Relaxed structures from a DFT study of Sb on W's site at the 1/2⟨111⟩ 71° mixed dislocation in W (Im-3m)

They can include metastable forms and reference structures, such as a clean host or a free molecule. Learned potentials proposed many of the starting structures, and made any amorphous part.

The defect in the dipole's cell (SbW608), relaxed in PBEsol with the first 426 atoms held:
609
Lattice="37.532 0 -0.4553 1.2473 31.2353 0.4388 0 0 8.1959" pbc="T T T"
W 36.922 8.81 -0.157
W 33.022 10.916 -0.154
W 36.726 13.341 -0.213
W 25.342 1.913 -0.13
W 33.29 2.059 -0.055
W 29.279 4.149 -0.1
W 21.42 4.219 -0.142
W 37.208 4.397 -0.07
W 25.363 6.362 -0.116
W 33.159 6.452 -0.11
W 17.566 6.561 -0.118
W 29.231 8.595 -0.12
W 21.526 8.669 -0.101
W 25.385 10.83 -0.106
W 17.797 11.057 -0.054
W 29.192 13.066 -0.135
W 21.614 13.177 -0.065
W 37.399 0.061 0.01
W 13.908 8.953 -0.039
W 6.756 9.249 0.12
W 10.371 11.446 0.058
W 2.994 11.273 0.212
W 26.29 24.372 0.174
W 22.369 26.709 0.159
W 22.564 31.059 0.244
W 3.523 6.744 0.343
W 26.559 28.706 0.284
W 30.724 26.583 0.443
W 30.574 30.956 0.372
W 3.838 2.419 0.469
W 34.691 28.949 0.456
W 7.907 4.784 0.565
W 35.304 20.107 0.642
W 34.958 24.601 0.555
W 20.04 2.066 0.737
W 11.978 2.424 0.666
W 35.546 11.012 0.735
W 35.432 15.554 0.689
W 31.661 17.626 0.715
W 31.445 22.164 0.694
W 27.98 1.911 0.811
W 24.043 4.155 0.781
W 31.907 4.207 0.823
W 16.131 4.413 0.751
W 27.957 6.356 0.797
W 20.171 6.474 0.792
W 35.771 6.537 0.798
W 12.288 6.76 0.789
W 24.091 8.611 0.802
W 31.803 8.641 0.783
W 16.423 8.842 0.838
W 27.934 10.818 0.79
W 20.313 10.959 0.836
W 24.13 13.098 0.822
W 31.718 13.124 0.751
W 27.919 15.289 0.785
W 24.166 17.601 0.849
W 27.91 19.725 0.782
W 35.968 2.169 0.872
W 12.826 11.303 0.92
W 20.399 15.504 0.876
W 24.369 22.143 0.865
W 9.076 9.259 1.008
W 1.271 26.945 0.972
W 5.451 11.428 1.072
W 1.678 13.475 1.123
W 1.591 18.018 1.079
W 25.101 26.576 1.12
W 21.138 28.942 1.104
W 1.912 8.925 1.174
W 25.244 30.956 1.188
W 2.36 4.516 1.311
W 6.277 6.861 1.318
W 29.261 28.708 1.277
W 33.258 31.059 1.315
W 2.561 0.18 1.399
W 6.558 2.53 1.437
W 29.542 24.377 1.395
W 33.459 26.722 1.402
W 37.383 29.07 1.386
W 37.806 20.226 1.523
W 33.908 22.313 1.539
W 37.581 24.701 1.46
W 14.682 2.297 1.61
W 10.719 4.663 1.593
W 34.229 13.221 1.635
W 37.92 15.684 1.569
W 34.142 17.763 1.59
W 30.37 19.81 1.641
W 22.698 1.971 1.667
W 30.627 1.967 1.747
W 26.66 4.128 1.707
W 18.784 4.309 1.671
W 34.549 4.293 1.742
W 22.768 6.404 1.702
W 30.556 6.389 1.712
W 14.949 6.658 1.708
W 26.66 8.584 1.707
W 18.968 8.748 1.732
W 34.368 8.715 1.682
W 30.483 10.849 1.685
W 22.843 10.88 1.731
W 26.659 13.057 1.709
W 30.436 15.331 1.663
W 26.661 17.521 1.716
W 26.745 21.979 1.705
W 11.452 9.096 1.848
W 15.3 11.17 1.795
W 19.111 13.28 1.779
W 22.894 15.396 1.759
W 22.994 19.936 1.793
W 7.911 11.514 1.931
W 23.532 24.479 1.924
W 4.376 9.074 2.019
W 4.16 13.613 1.998
W 23.842 28.814 2.048
W 19.877 31.177 2.043
W 0.517 11.131 2.072
W 27.912 26.455 2.149
W 27.909 30.916 2.146
W 0.861 6.637 2.158
W 31.981 28.82 2.245
W 35.952 31.177 2.249
W 1.129 2.289 2.257
W 5.096 4.655 2.27
W 36.144 26.841 2.329
W 9.261 2.533 2.429
W 36.43 22.428 2.415
W 32.297 24.494 2.371
W 17.369 2.176 2.541
W 9.531 6.867 2.54
W 36.726 13.341 2.519
W 32.94 15.429 2.542
W 36.627 17.897 2.471
W 32.826 19.965 2.501
W 25.342 1.913 2.602
W 29.279 4.149 2.632
W 21.42 4.219 2.59
W 13.451 4.529 2.555
W 25.363 6.362 2.616
W 33.159 6.452 2.622
W 17.566 6.561 2.614
W 29.231 8.595 2.612
W 21.526 8.669 2.631
W 36.922 8.81 2.575
W 25.385 10.83 2.626
W 33.022 10.916 2.578
W 29.192 13.066 2.597
W 25.4 15.314 2.639
W 29.167 17.53 2.582
W 29.065 21.989 2.593
W 37.399 0.061 2.742
W 33.29 2.059 2.677
W 37.208 4.397 2.662
W 13.908 8.953 2.693
W 17.797 11.057 2.678
W 21.614 13.177 2.667
W 21.683 17.723 2.705
W 25.449 19.793 2.655
W 10.371 11.446 2.79
W 2.529 29.18 2.769
W 6.756 9.249 2.852
W 2.994 11.273 2.944
W 2.88 15.809 2.904
W 26.289 24.372 2.905
W 22.369 26.709 2.891
W 26.559 28.706 3.016
W 22.564 31.059 2.976
W 3.523 6.744 3.075
W 30.574 30.956 3.104
W 3.838 2.419 3.201
W 30.724 26.583 3.175
W 34.69 28.949 3.188
W 7.907 4.784 3.297
W 34.958 24.601 3.287
W 11.978 2.424 3.398
W 35.432 15.554 3.421
W 31.661 17.626 3.447
W 35.304 20.107 3.374
W 31.445 22.164 3.426
W 27.98 1.911 3.543
W 20.04 2.066 3.469
W 24.043 4.155 3.513
W 16.131 4.413 3.483
W 27.957 6.356 3.529
W 20.171 6.474 3.524
W 35.771 6.537 3.53
W 12.288 6.76 3.521
W 24.091 8.611 3.534
W 31.803 8.641 3.515
W 27.934 10.818 3.522
W 35.546 11.012 3.467
W 31.718 13.124 3.483
W 27.919 15.289 3.517
W 27.909 19.725 3.514
W 35.968 2.169 3.604
W 31.907 4.207 3.555
W 16.423 8.842 3.57
W 20.313 10.959 3.568
W 24.13 13.098 3.554
W 20.399 15.504 3.608
W 24.166 17.601 3.581
W 24.369 22.143 3.597
W 9.076 9.259 3.741
W 12.826 11.303 3.652
W 1.271 26.945 3.704
W 5.451 11.428 3.804
W 1.591 18.018 3.811
W 21.138 28.942 3.835
W 1.912 8.925 3.906
W 1.678 13.475 3.855
W 25.101 26.576 3.852
W 25.244 30.956 3.92
W 2.36 4.516 4.043
W 6.277 6.861 4.05
W 29.261 28.708 4.009
W 33.258 31.059 4.047
W 2.561 0.18 4.131
W 29.542 24.378 4.127
W 33.459 26.722 4.134
W 37.383 29.07 4.118
W 6.558 2.53 4.169
W 37.581 24.701 4.192
W 14.682 2.297 4.342
W 10.719 4.663 4.325
W 37.92 15.684 4.301
W 34.142 17.763 4.322
W 37.806 20.226 4.255
W 33.908 22.313 4.271
W 22.698 1.971 4.399
W 26.66 4.128 4.439
W 18.784 4.309 4.403
W 22.768 6.404 4.434
W 30.556 6.389 4.444
W 14.949 6.658 4.44
W 26.66 8.584 4.439
W 34.368 8.715 4.414
W 30.483 10.849 4.417
W 26.659 13.057 4.441
W 34.229 13.221 4.367
W 30.436 15.331 4.395
W 26.661 17.521 4.448
W 30.37 19.81 4.373
W 26.745 21.979 4.436
W 30.627 1.967 4.479
W 34.549 4.293 4.474
W 18.968 8.748 4.464
W 22.843 10.88 4.463
W 15.3 11.17 4.526
W 19.111 13.28 4.511
W 22.894 15.396 4.491
W 22.995 19.936 4.525
W 11.452 9.096 4.58
W 7.911 11.514 4.663
W 4.16 13.613 4.73
W 23.532 24.479 4.656
W 4.376 9.074 4.751
W 0.517 11.131 4.804
W 23.842 28.814 4.78
W 19.877 31.177 4.775
W 0.861 6.637 4.89
W 27.912 26.455 4.881
W 27.908 30.916 4.878
W 1.129 2.289 4.989
W 5.096 4.655 5.002
W 31.981 28.82 4.977
W 35.952 31.177 4.981
W 36.43 22.428 5.147
W 32.297 24.494 5.102
W 36.144 26.841 5.061
W 9.261 2.533 5.161
W 36.627 17.897 5.203
W 32.826 19.965 5.233
W 25.342 1.913 5.334
W 17.369 2.176 5.273
W 21.42 4.219 5.322
W 13.451 4.529 5.287
W 25.363 6.362 5.348
W 17.566 6.561 5.346
W 9.53 6.866 5.272
W 29.231 8.595 5.344
W 36.922 8.81 5.307
W 33.022 10.916 5.31
W 29.192 13.066 5.329
W 36.726 13.341 5.251
W 32.94 15.429 5.274
W 29.167 17.53 5.314
W 29.065 21.989 5.325
W 33.29 2.059 5.409
W 29.279 4.149 5.364
W 37.207 4.397 5.394
W 33.159 6.452 5.354
W 21.526 8.669 5.363
W 13.908 8.953 5.425
W 25.385 10.83 5.358
W 17.797 11.057 5.41
W 21.614 13.177 5.399
W 25.4 15.314 5.371
W 21.683 17.723 5.437
W 25.449 19.793 5.387
W 37.399 0.061 5.474
W 10.371 11.446 5.522
W 2.529 29.18 5.501
W 6.756 9.249 5.584
W 2.88 15.809 5.636
W 26.29 24.372 5.637
W 22.369 26.709 5.623
W 2.994 11.273 5.676
W 26.559 28.706 5.748
W 22.564 31.059 5.708
W 3.523 6.744 5.807
W 30.574 30.956 5.836
W 3.838 2.419 5.933
W 30.724 26.583 5.907
W 34.69 28.949 5.92
W 7.907 4.784 6.029
W 34.958 24.601 6.019
W 11.978 2.424 6.13
W 35.304 20.107 6.106
W 20.04 2.066 6.201
W 24.043 4.155 6.245
W 16.131 4.413 6.215
W 31.803 8.641 6.246
W 35.546 11.012 6.199
W 31.718 13.124 6.215
W 27.919 15.289 6.249
W 35.432 15.554 6.153
W 31.661 17.626 6.179
W 27.909 19.725 6.246
W 31.445 22.164 6.158
W 27.98 1.911 6.275
W 35.968 2.169 6.336
W 31.907 4.207 6.287
W 27.957 6.356 6.261
W 20.171 6.474 6.256
W 35.771 6.537 6.262
W 12.288 6.76 6.253
W 24.091 8.611 6.266
W 16.423 8.842 6.302
W 27.934 10.818 6.254
W 20.313 10.959 6.3
W 24.13 13.098 6.286
W 20.399 15.504 6.34
W 24.166 17.601 6.313
W 24.369 22.143 6.329
W 12.826 11.303 6.384
W 1.271 26.945 6.436
W 9.076 9.26 6.472
W 5.451 11.428 6.536
W 1.591 18.018 6.543
W 1.912 8.925 6.638
W 1.678 13.475 6.587
W 25.101 26.576 6.584
W 21.138 28.942 6.567
W 29.261 28.708 6.741
W 25.244 30.956 6.652
W 2.36 4.516 6.775
W 6.277 6.861 6.782
W 33.258 31.059 6.779
W 2.561 0.18 6.863
W 6.558 2.53 6.901
W 29.542 24.377 6.859
W 37.581 24.701 6.924
W 33.459 26.722 6.866
W 37.383 29.07 6.85
W 37.92 15.684 7.033
W 37.806 20.226 6.987
W 33.908 22.313 7.003
W 22.698 1.971 7.132
W 14.682 2.297 7.074
W 18.784 4.309 7.135
W 10.719 4.663 7.057
W 34.368 8.715 7.146
W 30.483 10.849 7.149
W 34.229 13.221 7.099
W 30.436 15.331 7.127
W 34.142 17.763 7.054
W 30.37 19.81 7.105
W 30.627 1.967 7.211
W 26.66 4.128 7.171
W 34.549 4.293 7.206
W 22.768 6.404 7.166
W 30.556 6.389 7.176
W 14.949 6.658 7.172
W 26.66 8.584 7.171
W 18.968 8.748 7.196
W 22.843 10.88 7.195
W 26.659 13.057 7.173
W 19.111 13.28 7.243
W 22.894 15.396 7.223
W 26.661 17.521 7.18
W 26.745 21.979 7.169
W 11.452 9.096 7.312
W 15.3 11.17 7.259
W 22.995 19.936 7.257
W 7.911 11.514 7.395
W 23.532 24.479 7.388
W 4.376 9.074 7.483
W 0.517 11.131 7.536
W 4.16 13.613 7.462
W 23.842 28.814 7.512
W 19.877 31.177 7.507
W 0.861 6.637 7.622
W 27.912 26.455 7.613
W 27.909 30.916 7.61
W 1.129 2.289 7.721
W 5.096 4.655 7.734
W 31.981 28.82 7.709
W 35.952 31.177 7.713
W 32.297 24.494 7.835
W 36.144 26.841 7.793
W 9.261 2.532 7.893
W 36.627 17.897 7.935
W 36.43 22.428 7.879
W 17.369 2.176 8.005
W 13.451 4.529 8.019
W 9.531 6.866 8.004
W 32.94 15.429 8.006
W 29.167 17.53 8.046
W 32.826 19.965 7.965
W 25.4 15.314 8.103
W 25.449 19.793 8.119
W 29.065 21.989 8.057
W 21.683 17.723 8.169
W 2.529 29.18 8.234
W 2.88 15.809 8.368
W 6.652 13.706 0.132
W 7.91 0.325 0.569
W 15.944 0.063 0.671
W 16.62 13.393 0.892
W 16.712 17.957 0.935
W 20.523 20.068 0.919
W 9.159 13.715 0.997
W 12.927 15.84 0.956
W 9.158 18.176 1.006
W 5.335 20.39 1.029
W 12.98 20.351 0.986
W 1.451 22.523 1.031
W 16.86 22.491 0.984
W 9.155 22.655 1.011
W 20.874 24.581 1.006
W 13.055 24.842 1.018
W 5.261 24.851 1.003
W 17.039 26.932 1.043
W 9.157 27.117 1.009
W 5.191 29.274 0.968
W 13.123 29.271 1.047
W 5.383 15.906 1.051
W 10.575 0.284 1.526
W 15.422 15.733 1.838
W 19.201 17.846 1.822
W 11.654 13.638 1.864
W 7.899 15.945 1.931
W 11.692 18.13 1.895
W 15.515 20.273 1.88
W 7.877 20.416 1.928
W 19.405 22.397 1.879
W 4.015 22.598 1.931
W 15.659 24.771 1.927
W 7.852 24.887 1.92
W 3.913 27.033 1.891
W 11.778 27.096 1.937
W 7.836 29.333 1.906
W 4.103 18.114 1.964
W 11.729 22.63 1.963
W 19.69 26.826 1.963
W 15.782 29.176 1.976
W 5.245 0.283 2.342
W 13.257 0.183 2.468
W 14.137 13.513 2.739
W 17.912 15.618 2.722
W 10.417 15.923 2.805
W 14.205 18.064 2.775
W 6.629 18.171 2.848
W 18.027 20.184 2.767
W 10.43 20.398 2.82
W 21.914 22.286 2.753
W 6.592 22.644 2.83
W 14.306 22.569 2.815
W 18.257 24.676 2.83
W 2.658 24.788 2.822
W 10.45 24.889 2.831
W 6.541 27.094 2.813
W 10.476 29.328 2.843
W 6.653 13.707 2.864
W 2.796 20.322 2.867
W 14.399 27.018 2.852
W 18.455 29.064 2.903
W 7.91 0.326 3.301
W 15.944 0.063 3.403
W 16.62 13.392 3.624
W 9.159 13.715 3.73
W 12.928 15.842 3.689
W 16.709 17.958 3.668
W 9.163 18.184 3.74
W 20.523 20.068 3.652
W 12.983 20.347 3.714
W 16.85 22.49 3.718
W 9.148 22.654 3.739
W 20.875 24.582 3.739
W 5.262 24.849 3.735
W 13.059 24.846 3.744
W 9.161 27.109 3.743
W 5.19 29.274 3.701
W 5.383 15.906 3.785
W 5.335 20.392 3.762
W 1.451 22.523 3.764
W 17.037 26.933 3.777
W 13.125 29.269 3.78
W 10.576 0.284 4.257
W 11.655 13.638 4.595
W 15.423 15.731 4.568
W 19.201 17.845 4.553
W 11.689 18.13 4.619
W 15.517 20.275 4.605
W 19.401 22.397 4.608
W 11.731 22.628 4.591
W 7.853 24.889 4.644
W 3.912 27.032 4.623
W 7.838 29.33 4.636
W 7.901 15.948 4.662
W 4.102 18.115 4.694
W 7.879 20.414 4.652
W 4.011 22.598 4.66
W 15.66 24.768 4.651
W 19.69 26.826 4.694
W 11.776 27.095 4.661
W 15.785 29.179 4.706
W 5.245 0.283 5.074
W 13.257 0.183 5.201
W 14.137 13.514 5.472
W 17.911 15.618 5.455
W 10.419 15.921 5.538
W 14.209 18.057 5.51
W 18.027 20.182 5.5
W 10.433 20.402 5.548
W 21.914 22.286 5.485
W 14.299 22.568 5.543
W 6.538 27.094 5.546
W 6.653 13.708 5.596
W 6.626 18.171 5.581
W 2.796 20.323 5.6
W 6.582 22.645 5.564
W 18.258 24.678 5.563
W 2.658 24.787 5.555
W 10.453 24.884 5.558
W 14.405 27.027 5.585
W 18.454 29.064 5.637
W 10.477 29.33 5.576
W 7.91 0.324 6.033
W 15.945 0.064 6.136
W 16.621 13.391 6.356
W 12.927 15.841 6.419
W 16.711 17.958 6.399
W 20.522 20.069 6.384
W 13 20.311 6.427
W 16.863 22.49 6.443
W 5.192 29.273 6.432
W 9.159 13.717 6.461
W 5.384 15.907 6.516
W 9.157 18.173 6.466
W 5.335 20.39 6.492
W 1.449 22.523 6.496
W 9.108 22.654 6.451
W 20.873 24.581 6.47
W 5.261 24.852 6.466
W 13.081 24.881 6.458
W 17.039 26.932 6.506
W 9.154 27.12 6.468
W 13.123 29.27 6.51
W 10.575 0.285 6.99
W 11.655 13.637 7.328
W 15.421 15.735 7.3
W 19.202 17.845 7.286
W 15.516 20.273 7.341
W 19.399 22.397 7.342
W 7.901 15.949 7.395
W 4.101 18.114 7.427
W 11.69 18.129 7.356
W 7.878 20.416 7.388
W 4.017 22.598 7.393
Sb 11.729 22.631 7.374
W 15.66 24.77 7.386
W 7.853 24.888 7.38
W 19.691 26.827 7.427
W 3.911 27.033 7.355
W 11.777 27.095 7.397
W 15.781 29.175 7.439
W 7.839 29.329 7.37
W 5.244 0.285 7.806
W 13.257 0.182 7.933
W 14.137 13.514 8.204
W 17.911 15.619 8.186
W 14.212 18.051 8.246
W 18.027 20.182 8.232
W 21.916 22.286 8.216
W 10.419 15.922 8.271
W 6.627 18.171 8.313
W 2.797 20.323 8.332
W 10.412 20.363 8.303
W 6.578 22.643 8.301
W 14.347 22.567 8.298
W 18.258 24.678 8.296
W 2.659 24.787 8.287
W 10.428 24.925 8.314
W 14.407 27.029 8.322
W 6.539 27.093 8.279
W 10.477 29.329 8.308
W 18.453 29.064 8.368

The defect in the perfect supercell (SbW215), relaxed in PBEsol with the first 36 atoms held:
216
Lattice="20.6059 0 -0.9107 11.5908 20.0759 0 0 0 8.1959" pbc="T T T"
W 7.727 8.923 0
W 11.591 11.153 0
W 23.182 13.384 0
W 19.318 15.615 0
W 10.303 8.923 0.911
W 6.439 11.153 0.911
W 18.03 13.384 0.911
W 21.894 15.615 0.911
W 9.015 6.692 1.821
W 9.015 11.153 1.821
W 20.606 13.384 1.821
W 20.606 17.845 1.821
W 7.727 8.923 2.732
W 11.591 11.153 2.732
W 23.182 13.384 2.732
W 19.318 15.615 2.732
W 10.303 8.923 3.643
W 6.439 11.153 3.643
W 18.03 13.384 3.643
W 21.894 15.615 3.643
W 9.015 6.692 4.553
W 9.015 11.153 4.553
W 20.606 13.384 4.553
W 20.606 17.845 4.553
W 7.727 8.923 5.464
W 11.591 11.153 5.464
W 23.182 13.384 5.464
W 19.318 15.615 5.464
W 10.303 8.923 6.375
W 6.439 11.153 6.375
W 18.03 13.384 6.375
W 21.894 15.615 6.375
W 9.015 6.692 7.285
W 9.015 11.153 7.285
W 20.606 13.384 7.285
W 20.606 17.845 7.285
W 7.728 0 0.001
W 3.874 2.23 -0.003
W 11.592 2.232 -0.003
Sb 19.318 2.231 0
W 7.728 4.461 0.001
W 15.445 4.467 0.001
W 3.865 6.694 -0.001
W 11.59 6.693 0
W 19.318 6.701 0
W 15.455 8.924 0.002
W 23.182 8.924 -0.003
W 19.318 11.155 0
W 7.726 13.382 0.001
W 15.455 13.382 0
W 11.591 15.611 0.001
W 27.045 15.613 0.003
W 15.456 17.843 0
W 23.18 17.846 0
W 27.035 20.073 0.001
W 10.302 0 0.91
W 6.438 2.23 0.913
W 14.156 2.231 0.915
W 2.586 4.465 0.91
W 10.303 4.462 0.91
W 18.004 4.509 0.931
W 6.441 6.692 0.911
W 14.165 6.694 0.911
W 21.899 6.701 0.912
W 18.03 8.926 0.911
W 14.166 11.156 0.911
W 21.895 11.155 0.91
W 10.303 13.383 0.911
W 25.757 13.383 0.911
W 14.166 15.614 0.909
W 10.303 17.836 0.911
W 18.031 17.844 0.911
W 25.756 17.843 0.912
W 29.594 20.031 0.933
W 14.176 20.07 0.911
W 5.153 -0.001 1.822
W 12.875 0 1.822
W 1.339 2.23 1.841
W 9.018 2.231 1.82
W 16.736 2.232 1.826
W 5.154 4.462 1.822
W 12.876 4.462 1.822
W 20.61 4.466 1.826
W 16.74 6.698 1.824
W 5.152 8.924 1.821
W 12.877 8.925 1.822
W 20.607 8.926 1.821
W 16.742 11.154 1.822
W 24.47 11.155 1.821
W 12.879 13.382 1.822
W 9.014 15.612 1.822
W 16.743 15.613 1.821
W 24.468 15.614 1.822
W 12.884 17.836 1.824
W 28.329 17.84 1.824
W 7.729 0 2.733
W 3.869 2.23 2.734
W 11.588 2.231 2.732
W 7.729 4.461 2.732
W 15.445 4.466 2.736
W 3.866 6.694 2.731
W 11.59 6.693 2.733
W 19.32 6.703 2.735
W 15.452 8.928 2.735
W 23.183 8.925 2.731
W 19.318 11.154 2.732
W 7.727 13.382 2.732
W 15.455 13.385 2.731
W 11.591 15.612 2.732
W 27.042 15.609 2.736
W 15.457 17.842 2.732
W 23.181 17.845 2.733
W 11.594 20.07 2.737
W 27.035 20.072 2.737
W 19.316 2.229 2.783
W 10.301 -0.001 3.642
W 6.445 2.23 3.645
W 14.169 2.231 3.641
W 2.584 4.468 3.646
W 10.301 4.463 3.642
W 18.025 4.472 3.644
W 6.441 6.692 3.643
W 14.167 6.696 3.642
W 21.894 6.69 3.637
W 18.029 8.923 3.641
W 14.167 11.154 3.644
W 21.895 11.156 3.642
W 10.302 13.384 3.643
W 25.757 13.384 3.643
W 14.167 15.612 3.641
W 29.618 15.613 3.642
W 10.303 17.835 3.648
W 18.031 17.845 3.643
W 25.758 17.843 3.642
W 14.174 20.069 3.646
W 29.614 20.066 3.645
W 5.153 0.001 4.553
W 12.877 0.002 4.554
W 1.3 2.23 4.555
W 9.015 2.231 4.553
W 16.73 2.232 4.553
W 5.153 4.459 4.553
W 12.877 4.46 4.554
W 20.613 4.472 4.551
W 16.744 6.69 4.557
W 5.154 8.924 4.552
W 12.876 8.924 4.555
W 20.61 8.924 4.555
W 16.743 11.156 4.555
W 24.47 11.153 4.553
W 12.878 13.381 4.552
W 16.745 15.613 4.552
W 24.468 15.613 4.555
W 12.877 17.848 4.55
W 28.333 17.848 4.559
W 19.32 2.233 5.414
W 7.729 -0.001 5.465
W 3.861 2.23 5.467
W 11.585 2.231 5.462
W 7.729 4.462 5.465
W 15.447 4.468 5.462
W 3.864 6.695 5.465
W 11.59 6.692 5.464
W 19.318 6.702 5.46
W 15.454 8.925 5.466
W 23.185 8.928 5.461
W 19.319 11.153 5.463
W 7.726 13.381 5.465
W 15.454 13.383 5.463
W 11.592 15.614 5.466
W 27.044 15.613 5.466
W 15.454 17.842 5.465
W 23.181 17.846 5.464
W 11.597 20.065 5.464
W 27.037 20.069 5.461
W 10.301 0.001 6.374
W 6.442 2.23 6.375
W 14.161 2.231 6.373
W 2.586 4.465 6.37
W 10.301 4.462 6.374
W 18.027 4.467 6.371
W 6.44 6.693 6.374
W 14.164 6.695 6.375
W 21.898 6.697 6.372
W 18.03 8.925 6.375
W 14.166 11.152 6.376
W 21.894 11.155 6.374
W 10.303 13.383 6.375
W 25.757 13.383 6.375
W 14.169 15.61 6.373
W 10.301 17.835 6.372
W 18.031 17.844 6.374
W 25.755 17.844 6.376
W 14.176 20.072 6.371
W 29.617 20.071 6.371
W 5.154 -0.001 7.285
W 12.876 -0.001 7.285
W 1.294 2.229 7.282
W 9.013 2.231 7.286
W 16.691 2.231 7.266
W 5.155 4.462 7.285
W 12.877 4.462 7.285
W 20.633 4.507 7.264
W 16.737 6.702 7.283
W 5.153 8.924 7.285
W 12.878 8.924 7.286
W 20.607 8.925 7.285
W 16.742 11.155 7.285
W 24.47 11.155 7.285
W 12.879 13.383 7.285
W 9.014 15.611 7.286
W 16.744 15.612 7.285
W 24.469 15.614 7.286
W 12.881 17.839 7.283
W 28.328 17.837 7.285
W 11.617 20.029 8.177
